Relaxed structures: amorphous Nb0.7Ge0.3O2.35 on 4H-SiC

The learned potential PET-MAD made the insulator by melting and quenching. DFT then relaxed each cell, the stacks only partly.

A periodic stack with two interfaces, and hydrogen caps where the channel is cut (C120Ge9H24Nb20O80Si120), relaxed in r2SCAN:
373
Lattice="9.2284 5.328 0 -9.2284 5.328 0 0 0 45.7226" pbc="T T T"
Si 3.086 5.247 -0.002
Si 6.174 5.325 0.041
Si -3.097 5.362 -0.001
Si -1.533 8.025 0.012
Si 1.533 2.647 0.054
Si -6.148 5.307 0.058
Si -4.554 7.981 0.054
C -3.08 1.784 0.589
C -4.613 4.432 0.63
C -1.562 4.441 0.6
C 1.519 4.428 0.617
C 4.637 4.428 0.649
C 7.734 4.468 0.63
C -6.132 7.101 0.631
C -0.004 7.074 0.557
C 3.09 7.062 0.574
C 1.555 9.727 0.632
C -0.005 1.778 0.651
C -3.042 7.107 0.679
Si -3.076 1.779 2.503
Si -0.005 1.775 2.521
Si -4.614 4.436 2.518
Si -1.541 4.442 2.498
Si 1.53 4.438 2.509
Si 4.618 4.436 2.526
Si 7.702 4.447 2.512
Si -6.147 7.104 2.523
Si -3.067 7.103 2.534
Si -0.003 7.094 2.487
Si 3.08 7.094 2.495
Si 1.539 9.757 2.516
C -1.538 0.888 3.142
C 1.538 0.888 3.142
C -6.152 3.552 3.142
C -3.076 3.552 3.142
C 0 3.552 3.142
C 3.076 3.552 3.142
C 6.152 3.552 3.142
C -4.614 6.216 3.142
C -1.538 6.216 3.142
C 1.538 6.216 3.142
C 4.614 6.216 3.142
C 0 8.88 3.142
Si -1.538 0.888 5.036
Si 1.538 0.888 5.036
Si -6.152 3.552 5.036
Si -3.076 3.552 5.036
Si 0 3.552 5.036
Si 3.076 3.552 5.036
Si 6.152 3.552 5.036
Si -4.614 6.216 5.036
Si -1.538 6.216 5.036
Si 1.538 6.216 5.036
Si 4.614 6.216 5.036
Si 0 8.88 5.036
C -3.076 1.776 5.666
C 0 1.776 5.666
C 3.076 1.776 5.666
C -7.69 4.44 5.666
C -4.614 4.44 5.666
C -1.538 4.44 5.666
C 1.538 4.44 5.666
C 4.614 4.44 5.666
C 7.69 4.44 5.666
C -3.076 7.104 5.666
C 0 7.104 5.666
C 3.076 7.104 5.666
Si -3.076 1.776 7.554
Si 0 1.776 7.554
Si 3.076 1.776 7.554
Si -7.69 4.44 7.554
Si -4.614 4.44 7.554
Si -1.538 4.44 7.554
Si 1.538 4.44 7.554
Si 4.614 4.44 7.554
Si 7.69 4.44 7.554
Si -3.076 7.104 7.554
Si 0 7.104 7.554
Si 3.076 7.104 7.554
C 0 0 8.178
C -4.614 2.664 8.178
C -1.538 2.664 8.178
C 1.538 2.664 8.178
C 4.614 2.664 8.178
C -6.152 5.328 8.178
C -3.076 5.328 8.178
C 0 5.328 8.178
C 3.076 5.328 8.178
C 6.152 5.328 8.178
C -1.538 7.992 8.178
C 1.538 7.992 8.178
Si 0 0 10.071
Si -4.614 2.664 10.071
Si -1.538 2.664 10.071
Si 1.538 2.664 10.071
Si 4.614 2.664 10.071
Si -6.152 5.328 10.071
Si -3.076 5.328 10.071
Si 0 5.328 10.071
Si 3.076 5.328 10.071
Si 6.152 5.328 10.071
Si -1.538 7.992 10.071
Si 1.538 7.992 10.071
C -3.076 1.776 10.702
C 0 1.776 10.702
C 3.076 1.776 10.702
C -7.69 4.44 10.702
C -4.614 4.44 10.702
C -1.538 4.44 10.702
C 1.538 4.44 10.702
C 4.614 4.44 10.702
C 7.69 4.44 10.702
C -3.076 7.104 10.702
C 0 7.104 10.702
C 3.076 7.104 10.702
H -3.076 1.776 11.772
H 0 1.776 11.772
H 3.076 1.776 11.772
H -7.69 4.44 11.772
H -4.614 4.44 11.772
H -1.538 4.44 11.772
H 1.538 4.44 11.772
H 4.614 4.44 11.772
H 7.69 4.44 11.772
H -3.076 7.104 11.772
H 0 7.104 11.772
H 3.076 7.104 11.772
H -3.076 1.776 15.632
H 0 1.776 15.632
H 3.076 1.776 15.632
H -7.69 4.44 15.632
H -4.614 4.44 15.632
H -1.538 4.44 15.632
H 1.538 4.44 15.632
H 4.614 4.44 15.632
H 7.69 4.44 15.632
H -3.076 7.104 15.632
H 0 7.104 15.632
H 3.076 7.104 15.632
C -3.076 1.776 16.702
C 0 1.776 16.702
C 3.076 1.776 16.702
C -7.69 4.44 16.702
C -4.614 4.44 16.702
C -1.538 4.44 16.702
C 1.538 4.44 16.702
C 4.614 4.44 16.702
C 7.69 4.44 16.702
C -3.076 7.104 16.702
C 0 7.104 16.702
C 3.076 7.104 16.702
Si 0 0 17.333
Si -4.614 2.664 17.333
Si -1.538 2.664 17.333
Si 1.538 2.664 17.333
Si 4.614 2.664 17.333
Si -6.152 5.328 17.333
Si -3.076 5.328 17.333
Si 0 5.328 17.333
Si 3.076 5.328 17.333
Si 6.152 5.328 17.333
Si -1.538 7.992 17.333
Si 1.538 7.992 17.333
C 0 0 19.227
C -4.614 2.664 19.227
C -1.538 2.664 19.227
C 1.538 2.664 19.227
C 4.614 2.664 19.227
C -6.152 5.328 19.227
C -3.076 5.328 19.227
C 0 5.328 19.227
C 3.076 5.328 19.227
C 6.152 5.328 19.227
C -1.538 7.992 19.227
C 1.538 7.992 19.227
Si -3.076 1.776 19.85
Si 0 1.776 19.85
Si 3.076 1.776 19.85
Si -7.69 4.44 19.85
Si -4.614 4.44 19.85
Si -1.538 4.44 19.85
Si 1.538 4.44 19.85
Si 4.614 4.44 19.85
Si 7.69 4.44 19.85
Si -3.076 7.104 19.85
Si 0 7.104 19.85
Si 3.076 7.104 19.85
C -3.076 1.776 21.738
C 0 1.776 21.738
C 3.076 1.776 21.738
C -7.69 4.44 21.738
C -4.614 4.44 21.738
C -1.538 4.44 21.738
C 1.538 4.44 21.738
C 4.614 4.44 21.738
C 7.69 4.44 21.738
C -3.076 7.104 21.738
C 0 7.104 21.738
C 3.076 7.104 21.738
Si -1.538 0.888 22.369
Si 1.538 0.888 22.369
Si -6.152 3.552 22.369
Si -3.076 3.552 22.369
Si 0 3.552 22.369
Si 3.076 3.552 22.369
Si 6.152 3.552 22.369
Si -4.614 6.216 22.369
Si -1.538 6.216 22.369
Si 1.538 6.216 22.369
Si 4.614 6.216 22.369
Si 0 8.88 22.369
C -1.538 0.888 24.262
C 1.538 0.888 24.262
C -6.152 3.552 24.262
C -3.076 3.552 24.262
C 0 3.552 24.262
C 3.076 3.552 24.262
C 6.152 3.552 24.262
C -4.614 6.216 24.262
C -1.538 6.216 24.262
C 1.538 6.216 24.262
C 4.614 6.216 24.262
C 0 8.88 24.262
Si -3.087 1.782 24.904
Si 0.013 1.772 24.872
Si 3.073 1.778 24.895
Si -7.69 4.442 24.878
Si -4.613 4.441 24.893
Si -1.535 4.439 24.872
Si 1.536 4.443 24.885
Si 4.618 4.448 24.937
Si 7.682 4.445 24.875
Si -3.081 7.091 24.895
Si 0.003 7.098 24.896
Si 3.063 7.106 24.909
C 0.033 1.762 26.75
C -1.523 4.424 26.735
C 7.667 4.452 26.734
C -3.108 1.812 26.809
C 3.07 1.794 26.796
C -7.693 4.46 26.754
C -4.624 4.452 26.778
C 1.529 4.455 26.751
C -3.094 7.064 26.798
C -0.016 7.095 26.793
C 3.029 7.122 26.82
C 4.618 4.47 26.909
Si -1.504 2.647 27.309
Si -1.574 7.993 27.325
Si -0.014 10.644 27.327
Si 1.544 2.704 27.412
Si -6.158 5.345 27.389
Si -3.049 5.255 27.424
Si -0.016 5.302 27.414
Si -4.611 7.979 27.41
Si 1.476 8.042 27.433
Si 4.55 8.026 27.425
Si 3.018 5.356 27.452
Si 6.197 5.388 27.504
O -1.259 2.53 28.924
O -1.617 8.038 28.942
O 1.608 2.917 29.048
O -2.905 4.937 29.031
O -6.132 5.327 29.032
O -0.143 10.542 29
O -0.051 5.104 29.061
O 2.749 5.39 29.085
O 6.417 5.602 29.113
O -4.598 7.858 29.06
O 4.247 8.149 29.06
O 1.292 8.309 29.068
Ge -0.367 8.813 29.882
Ge -1.41 0.934 30.136
Nb -1.664 4.046 30.346
Nb 1.631 4.389 30.321
Nb -5.787 3.948 30.366
Nb -4.86 7.575 30.873
O 0.12 1.261 31.146
O -2.217 2.349 31.056
O -0.176 7.487 31.051
O -1.352 9.846 31.055
O 0.044 4.023 31.225
O 2.935 3.345 31.324
O -5.148 5.787 31.375
O -4.564 3.427 31.63
O 2.005 8.835 31.556
O -2.42 5.078 31.682
O -3.446 8.338 31.707
O 1.802 5.927 31.925
Nb 1.031 7.481 32.46
Ge -0.071 1.17 32.858
Nb -3.835 4.689 33.001
Nb -2.152 9.191 33.007
O 7.722 5.614 33.446
O -0.838 8.039 33.406
O -7.924 5.644 33.522
O 0.038 2.739 33.633
O -3.649 6.389 33.705
O -2.716 3.601 34.049
O -5.441 4.431 34.049
O 1.558 8.28 34.273
O 5.823 3.59 34.365
Ge -1.081 3.558 34.644
Nb -7.097 4.614 34.864
O -0.547 5.219 34.897
O -5.754 6.798 35.407
Nb -4.084 7.329 35.42
O -1.159 2.689 36.168
O -8.622 5.627 36.159
O -2.912 5.982 36.275
Nb -1.039 6.156 36.507
O -6.466 4.323 36.697
O -1.359 8.032 36.827
O 6.997 5.35 37.033
O 0.955 6.78 36.997
Nb -0.716 1.111 37.077
O 5.132 3.055 37.083
O 2.377 4.205 37.692
O -0.541 4.943 37.783
Nb -2.357 9.051 38.146
Nb -6.324 4.965 38.437
Nb 1.307 5.658 38.353
Nb 3.721 3.31 38.724
O -5.688 6.739 38.666
O -0.244 1.592 38.837
O -5.19 3.694 39.227
O 2.888 6.529 39.17
O 5.336 4.139 39.268
O -7.864 4.831 39.273
O -2.117 7.265 39.306
O -1.167 9.874 39.286
O 0.273 5.988 39.928
Ge 3.643 7.635 40.223
O 2.96 3.696 40.322
Nb -0.325 0.57 40.563
Nb -1.306 6.597 40.8
O 5.016 7.535 41.317
O -1.014 2.043 41.42
O -1.646 4.863 41.531
O -8.016 5.824 41.648
O 7.717 4.732 41.735
O 2.69 8.446 41.655
O 1.023 3.644 41.93
O -4.548 5.013 41.92
O 2.357 5.902 41.888
O -0.091 7.63 41.868
O -2.977 7.322 41.984
O 4.79 4.299 42.053
O 3.282 1.932 42.416
Nb 2.991 4.054 42.389
Ge -4.815 3.418 42.492
Ge 1.508 7.288 42.473
Nb -0.636 3.686 42.63
Nb 6.544 3.899 42.848
Ge -4.288 6.483 42.961
Ge -7.451 6.3 43.247
O -4.663 2.71 44.044
O -0.093 5.082 43.996
O 1.502 2.552 44.118
O -1.508 2.739 44.071
O 3.062 4.899 44.12
O 6.211 5.256 44.131
O -6.149 5.364 44.109
O -8.877 5.478 44.093
O -3.258 5.477 44.1
O 1.601 7.906 44.072
O -4.335 7.968 44.144
O -1.603 8.24 44.117
Si -0.029 5.28 45.64
Si -4.619 2.673 45.701
Si -1.533 2.665 45.711
Si -9.165 5.348 45.697
Si 1.545 7.948 45.708

A periodic stack with two interfaces, and hydrogen caps where the channel is cut (C120Ge9H24Nb20O80Si120), relaxed in r2SCAN:
373
Lattice="9.2284 5.328 0 -9.2284 5.328 0 0 0 51.2079" pbc="T T T"
Si 0.001 0.03 0.024
Si -1.531 2.625 0.025
Si 1.561 2.627 -0.001
Si 4.585 2.671 0.027
Si -0.007 5.315 -0.001
Si 6.132 5.366 0.014
Si 1.514 7.976 0.03
Si -6.156 5.305 0.061
Si 4.584 8.002 0.068
C -1.533 4.416 0.626
C 1.559 4.431 0.556
C 4.624 4.446 0.638
C -4.601 4.451 0.618
C 7.681 4.465 0.585
C -3.091 7.101 0.584
C -0.038 7.109 0.583
C 3.059 7.084 0.64
C 1.522 9.761 0.642
C -3.098 1.796 0.655
C 0.016 1.785 0.664
C -6.15 7.077 0.657
Si -3.081 1.78 2.529
Si 0.006 1.78 2.529
Si -4.608 4.445 2.52
Si -1.538 4.433 2.511
Si 1.544 4.438 2.49
Si 4.618 4.443 2.517
Si 7.688 4.442 2.497
Si -6.152 7.095 2.53
Si -3.077 7.103 2.492
Si -0.011 7.107 2.493
Si 3.072 7.092 2.52
Si 1.532 9.768 2.525
C -1.538 0.888 3.142
C 1.538 0.888 3.142
C -6.152 3.552 3.142
C -3.076 3.552 3.142
C 0 3.552 3.142
C 3.076 3.552 3.142
C 6.152 3.552 3.142
C -4.614 6.216 3.142
C -1.538 6.216 3.142
C 1.538 6.216 3.142
C 4.614 6.216 3.142
C 0 8.88 3.142
Si -1.538 0.888 5.036
Si 1.538 0.888 5.036
Si -6.152 3.552 5.036
Si -3.076 3.552 5.036
Si 0 3.552 5.036
Si 3.076 3.552 5.036
Si 6.152 3.552 5.036
Si -4.614 6.216 5.036
Si -1.538 6.216 5.036
Si 1.538 6.216 5.036
Si 4.614 6.216 5.036
Si 0 8.88 5.036
C -3.076 1.776 5.666
C 0 1.776 5.666
C 3.076 1.776 5.666
C -7.69 4.44 5.666
C -4.614 4.44 5.666
C -1.538 4.44 5.666
C 1.538 4.44 5.666
C 4.614 4.44 5.666
C 7.69 4.44 5.666
C -3.076 7.104 5.666
C 0 7.104 5.666
C 3.076 7.104 5.666
Si -3.076 1.776 7.554
Si 0 1.776 7.554
Si 3.076 1.776 7.554
Si -7.69 4.44 7.554
Si -4.614 4.44 7.554
Si -1.538 4.44 7.554
Si 1.538 4.44 7.554
Si 4.614 4.44 7.554
Si 7.69 4.44 7.554
Si -3.076 7.104 7.554
Si 0 7.104 7.554
Si 3.076 7.104 7.554
C 0 0 8.178
C -4.614 2.664 8.178
C -1.538 2.664 8.178
C 1.538 2.664 8.178
C 4.614 2.664 8.178
C -6.152 5.328 8.178
C -3.076 5.328 8.178
C 0 5.328 8.178
C 3.076 5.328 8.178
C 6.152 5.328 8.178
C -1.538 7.992 8.178
C 1.538 7.992 8.178
Si 0 0 10.071
Si -4.614 2.664 10.071
Si -1.538 2.664 10.071
Si 1.538 2.664 10.071
Si 4.614 2.664 10.071
Si -6.152 5.328 10.071
Si -3.076 5.328 10.071
Si 0 5.328 10.071
Si 3.076 5.328 10.071
Si 6.152 5.328 10.071
Si -1.538 7.992 10.071
Si 1.538 7.992 10.071
C -3.076 1.776 10.702
C 0 1.776 10.702
C 3.076 1.776 10.702
C -7.69 4.44 10.702
C -4.614 4.44 10.702
C -1.538 4.44 10.702
C 1.538 4.44 10.702
C 4.614 4.44 10.702
C 7.69 4.44 10.702
C -3.076 7.104 10.702
C 0 7.104 10.702
C 3.076 7.104 10.702
H -3.076 1.776 11.772
H 0 1.776 11.772
H 3.076 1.776 11.772
H -7.69 4.44 11.772
H -4.614 4.44 11.772
H -1.538 4.44 11.772
H 1.538 4.44 11.772
H 4.614 4.44 11.772
H 7.69 4.44 11.772
H -3.076 7.104 11.772
H 0 7.104 11.772
H 3.076 7.104 11.772
H -3.076 1.776 15.632
H 0 1.776 15.632
H 3.076 1.776 15.632
H -7.69 4.44 15.632
H -4.614 4.44 15.632
H -1.538 4.44 15.632
H 1.538 4.44 15.632
H 4.614 4.44 15.632
H 7.69 4.44 15.632
H -3.076 7.104 15.632
H 0 7.104 15.632
H 3.076 7.104 15.632
C -3.076 1.776 16.702
C 0 1.776 16.702
C 3.076 1.776 16.702
C -7.69 4.44 16.702
C -4.614 4.44 16.702
C -1.538 4.44 16.702
C 1.538 4.44 16.702
C 4.614 4.44 16.702
C 7.69 4.44 16.702
C -3.076 7.104 16.702
C 0 7.104 16.702
C 3.076 7.104 16.702
Si 0 0 17.333
Si -4.614 2.664 17.333
Si -1.538 2.664 17.333
Si 1.538 2.664 17.333
Si 4.614 2.664 17.333
Si -6.152 5.328 17.333
Si -3.076 5.328 17.333
Si 0 5.328 17.333
Si 3.076 5.328 17.333
Si 6.152 5.328 17.333
Si -1.538 7.992 17.333
Si 1.538 7.992 17.333
C 0 0 19.227
C -4.614 2.664 19.227
C -1.538 2.664 19.227
C 1.538 2.664 19.227
C 4.614 2.664 19.227
C -6.152 5.328 19.227
C -3.076 5.328 19.227
C 0 5.328 19.227
C 3.076 5.328 19.227
C 6.152 5.328 19.227
C -1.538 7.992 19.227
C 1.538 7.992 19.227
Si -3.076 1.776 19.85
Si 0 1.776 19.85
Si 3.076 1.776 19.85
Si -7.69 4.44 19.85
Si -4.614 4.44 19.85
Si -1.538 4.44 19.85
Si 1.538 4.44 19.85
Si 4.614 4.44 19.85
Si 7.69 4.44 19.85
Si -3.076 7.104 19.85
Si 0 7.104 19.85
Si 3.076 7.104 19.85
C -3.076 1.776 21.738
C 0 1.776 21.738
C 3.076 1.776 21.738
C -7.69 4.44 21.738
C -4.614 4.44 21.738
C -1.538 4.44 21.738
C 1.538 4.44 21.738
C 4.614 4.44 21.738
C 7.69 4.44 21.738
C -3.076 7.104 21.738
C 0 7.104 21.738
C 3.076 7.104 21.738
Si -1.538 0.888 22.369
Si 1.538 0.888 22.369
Si -6.152 3.552 22.369
Si -3.076 3.552 22.369
Si 0 3.552 22.369
Si 3.076 3.552 22.369
Si 6.152 3.552 22.369
Si -4.614 6.216 22.369
Si -1.538 6.216 22.369
Si 1.538 6.216 22.369
Si 4.614 6.216 22.369
Si 0 8.88 22.369
C -1.538 0.888 24.262
C 1.538 0.888 24.262
C -6.152 3.552 24.262
C -3.076 3.552 24.262
C 0 3.552 24.262
C 3.076 3.552 24.262
C 6.152 3.552 24.262
C -4.614 6.216 24.262
C -1.538 6.216 24.262
C 1.538 6.216 24.262
C 4.614 6.216 24.262
C 0 8.88 24.262
Si -3.074 1.784 24.878
Si 0.01 1.782 24.883
Si -4.616 4.442 24.927
Si -1.542 4.441 24.894
Si 1.538 4.437 24.919
Si 4.617 4.44 24.857
Si -6.152 7.102 24.895
Si -3.074 7.105 24.901
Si -0.001 7.095 24.923
Si 3.08 7.099 24.87
Si -1.538 9.764 24.862
Si 1.534 9.756 24.899
C 4.635 4.444 26.713
C 7.69 4.44 26.72
C 3.098 7.083 26.719
C -3.058 1.801 26.763
C 0.033 1.793 26.757
C -1.555 4.443 26.778
C 1.55 4.431 26.848
C -6.14 7.099 26.782
C -3.067 7.119 26.804
C 1.516 9.727 26.803
C -4.624 4.448 26.874
C -0.004 7.075 26.855
Si 6.169 5.349 27.286
Si 9.203 5.341 27.341
Si -1.506 2.672 27.36
Si 4.615 2.691 27.36
Si -6.209 5.329 27.434
Si 3.122 5.319 27.364
Si -3.065 5.355 27.439
Si 1.577 7.925 27.402
Si -1.529 8.028 27.431
Si 4.608 7.963 27.426
Si 1.572 2.644 27.466
Si -0.021 5.274 27.486
O -0.255 0.159 28.94
O 6.171 5.43 28.941
O -1.415 2.683 29.021
O 4.596 2.876 28.998
O 3.358 5.307 29.006
O -6.544 5.424 29.03
O 1.807 7.644 29.016
O 4.495 7.784 29.036
O 1.689 2.522 29.117
O -0.147 5.014 29.098
O -2.9 5.429 29.097
O -1.565 8.211 29.056
Nb 5.253 4.294 30.207
Nb 3.108 6.917 30.21
Nb -1.172 1.079 30.376
Nb -6.914 6.627 30.516
Nb -1.26 4.29 30.561
Ge -3.257 6.334 30.657
O -4.98 6.019 30.784
O -1.417 6.386 31.002
Nb -1.052 8.352 30.976
O 0.603 8.724 31.019
O 7.184 4.828 31.087
O 0.478 1.229 31.19
O -3.372 8.049 31.226
O -1.86 2.541 31.314
O 4.377 5.441 31.253
O 1.816 6.215 31.445
O 3.857 8.146 31.481
O -3.108 4.756 31.604
O 0.076 4.275 31.754
O 2.918 2.61 31.862
O -6.802 5.125 31.943
Nb -5.092 4.504 32.197
O -1.219 8.397 33.023
Nb 1.12 5.517 33.066
O -4.846 6.291 33.499
Nb 3.312 2.637 33.747
O 2.245 4.268 33.917
O -0.59 5.74 33.873
O 1.379 7.179 33.954
O -5.151 3.861 34.064
Nb -0.484 7.626 34.458
O 2.351 1.478 34.84
O 4.732 3.184 34.967
Nb -5.585 5.305 35.15
O 0.108 9.127 35.539
O -1.906 7.343 35.736
Ge -3.55 7.593 36.138
O -4.238 5.962 36.233
O -6.661 4.516 36.468
Ge 0.898 9.708 36.951
O 0.319 0.538 37.739
O -3.678 8.195 37.773
O 0.659 8.846 38.458
Nb -2.737 8.254 39.453
Nb -0.055 10.398 39.483
O 7.356 4.641 39.607
O -1.468 7.051 39.675
O -0.034 1.464 40.32
O -3.08 4.967 40.786
O -3.531 7.773 41.011
O 0.762 9.528 41.017
Nb -2.233 6.194 41.591
O -0.408 5.479 41.807
Nb -0.215 2.056 42.144
O -1.649 2.998 42.66
O 0.923 3.343 42.656
Ge 0.193 9.42 42.657
O -1.125 8.189 42.837
O -0.2 0.411 43.097
O -2.289 5.522 43.434
Nb -0.59 4.657 43.514
O 1.016 8.739 44.057
Ge -0.413 7.734 44.485
O 0.099 6.087 44.618
O -0.143 3.411 45.026
O -1.469 8.39 45.661
Ge 0.127 3.41 46.718
O 4.117 5.031 47.126
O 1.668 3.995 47.305
O -0.012 1.68 47.392
O 2.922 1.761 47.353
O -1.353 3.979 47.42
O -1.361 6.594 47.437
O 3.446 7.748 47.416
O -3.904 8.267 47.371
O -7.412 4.506 47.547
O 6.257 6.985 47.491
Nb -2.096 8.367 47.516
O 7.742 4.821 47.644
Nb 3.431 3.514 48.099
Nb -7.658 6.204 48.246
Nb 4.626 6.484 48.168
Ge -1.577 1.03 48.507
Ge -1.467 5.289 48.544
Ge 2.791 8.811 48.665
O -2.931 5.249 49.534
O 3.306 5.291 49.494
O -1.767 8.117 49.504
O 0.026 0.233 49.584
O 1.727 2.439 49.569
O -1.502 2.455 49.611
O 4.351 2.807 49.632
O -6.247 5.153 49.591
O -0.056 5.271 49.581
O 6.089 5.608 49.575
O 1.556 7.999 49.601
O 4.372 8.046 49.627
Si -1.587 8.025 51.109
Si -3.046 5.317 51.18
Si 3.111 5.32 51.158
